Relaxed structures: P63/mmc Hf(0001) on I4/mcm Ta2B(101)

7 cells of Hf(0001) on 3 of Ta2B(101), with [1-100] along [010]; the film is strained by +4.6% and +1.6% in the plane and −1.2% along its normal. The learned potential PET-MAD placed the film on the substrate, for up to three pairs of terminations. DFT then relaxed up to 6 Å on each side of the interface, with the rest of the substrate held and the rest of the film rigid, and the same atoms of each slab alone.

The interface (B21Hf35Ta42), relaxed in r2SCAN+rVV10:
98
Lattice="-3.5038 4.5821 0 -7.2364 -9.1642 0 0 0 38.4" pbc="T T F"
Ta -9.855 -5.17 7.468
Ta -5.107 -5.17 7.468
Ta -3.863 -0.588 7.468
B -8.789 -3.029 7.918
B -4.041 -3.029 7.918
B -2.796 1.553 7.918
Ta -7.534 -7.032 7.96
Ta -6.289 -2.45 7.96
Ta -5.045 2.133 7.96
Ta -7.47 -4.568 9.217
Ta -6.225 0.014 9.217
Ta -1.477 0.014 9.217
B -9.778 -3.817 9.414
B -5.03 -3.817 9.414
B -3.785 0.765 9.414
Ta -5.191 -6.295 9.884
Ta -3.947 -1.712 9.884
Ta -2.702 2.87 9.884
Ta -7.599 -7.063 11.069
Ta -6.355 -2.481 11.069
Ta -5.111 2.101 11.069
B -6.49 -4.946 11.513
B -5.246 -0.363 11.513
B -0.498 -0.363 11.513
Ta -8.802 -4.277 11.69
Ta -4.054 -4.277 11.69
Ta -2.81 0.305 11.69
Ta -5.256 -6.438 12.944
Ta -4.011 -1.856 12.944
Ta -2.767 2.726 12.944
B -7.63 -5.834 13.254
B -6.386 -1.252 13.254
B -1.637 -1.252 13.254
Ta -7.669 -8.284 13.563
Ta -6.425 -3.702 13.563
Ta -5.181 0.881 13.563
Ta -8.833 -4.319 14.8
Ta -4.074 -4.313 14.828
Ta -2.859 0.233 14.802
B -8.894 -6.773 15.094
B -7.588 -2.16 15.056
B -2.868 -2.203 15.152
Ta -6.482 -6.18 15.416
Ta -4.021 2.98 15.408
Ta -5.221 -1.589 15.462
Ta -7.792 -8.335 16.564
Ta -6.517 -3.725 16.619
Ta -5.227 0.837 16.738
B -2.866 1.46 16.888
B -9.015 -3.217 17.04
B -4.189 -3.223 17.105
Ta -8.879 -5.625 17.226
Ta -7.654 -1.077 17.289
Ta -2.893 -0.994 17.358
Ta -6.537 -6.246 18.547
B -10.08 -3.989 18.458
B -5.278 -4.066 18.647
Ta -5.316 -1.663 18.614
Ta -4.025 2.963 18.553
Ta -7.766 -3.636 19.03
Ta -1.722 1.251 19.017
B -4.123 0.436 19.074
Ta -3.015 -3.485 19.165
Hf -7.95 -1.476 20.617
Hf -2.588 -1.061 20.706
Hf -6.931 -8.618 20.849
Hf -7.793 -5.638 21.148
Hf -5.452 -3.396 21.068
Hf -3.407 1.806 21.203
Hf -5.414 -0.365 21.335
Hf -3.276 -3.141 23.396
Hf -8.379 -7.262 23.544
Hf -5.747 -5.29 23.519
Hf -8.834 -3.902 23.489
Hf -4.195 3.34 23.548
Hf -6.326 -2.054 23.619
Hf -3.661 -0.028 23.611
Hf -7.233 -8.697 25.959
Hf -7.701 -5.424 25.959
Hf -5.133 -3.46 25.959
Hf -8.169 -2.151 25.959
Hf -2.565 -1.497 25.959
Hf -5.601 -0.187 25.959
Hf -3.033 1.776 25.959
Hf -8.372 -7.214 28.494
Hf -5.804 -5.25 28.494
Hf -8.84 -3.941 28.494
Hf -3.236 -3.286 28.494
Hf -6.272 -1.977 28.494
Hf -3.704 -0.013 28.494
Hf -4.172 3.26 28.494
Hf -7.224 -8.723 30.869
Hf -7.692 -5.45 30.869
Hf -5.124 -3.486 30.869
Hf -8.16 -2.177 30.869
Hf -2.556 -1.523 30.869
Hf -5.591 -0.214 30.869
Hf -3.023 1.75 30.869

The strained slab of P63/mmc Hf(0001) alone (Hf35), relaxed in r2SCAN+rVV10:
35
Lattice="-3.5038 4.5821 0 -7.2364 -9.1642 0 0 0 23.04" pbc="T T F"
Hf -7.236 -8.602 6.693
Hf -7.703 -5.33 6.694
Hf -5.136 -3.367 6.692
Hf -8.172 -2.057 6.694
Hf -2.569 -1.401 6.693
Hf -5.601 -0.095 6.693
Hf -3.035 1.868 6.694
Hf -8.377 -7.108 9.015
Hf -5.809 -5.144 9.015
Hf -8.846 -3.836 9.015
Hf -3.241 -3.181 9.014
Hf -6.277 -1.872 9.014
Hf -3.71 0.092 9.017
Hf -4.177 3.365 9.014
Hf -7.239 -8.585 11.522
Hf -7.707 -5.313 11.522
Hf -5.139 -3.349 11.522
Hf -8.175 -2.04 11.522
Hf -2.571 -1.385 11.522
Hf -5.606 -0.076 11.522
Hf -3.038 1.888 11.522
Hf -8.378 -7.102 14.057
Hf -5.81 -5.138 14.057
Hf -8.846 -3.829 14.057
Hf -3.242 -3.174 14.057
Hf -6.278 -1.865 14.057
Hf -3.71 0.098 14.057
Hf -4.178 3.372 14.057
Hf -7.23 -8.611 16.432
Hf -7.698 -5.338 16.432
Hf -5.13 -3.375 16.432
Hf -8.165 -2.066 16.432
Hf -2.562 -1.411 16.432
Hf -5.597 -0.102 16.432
Hf -3.029 1.862 16.432
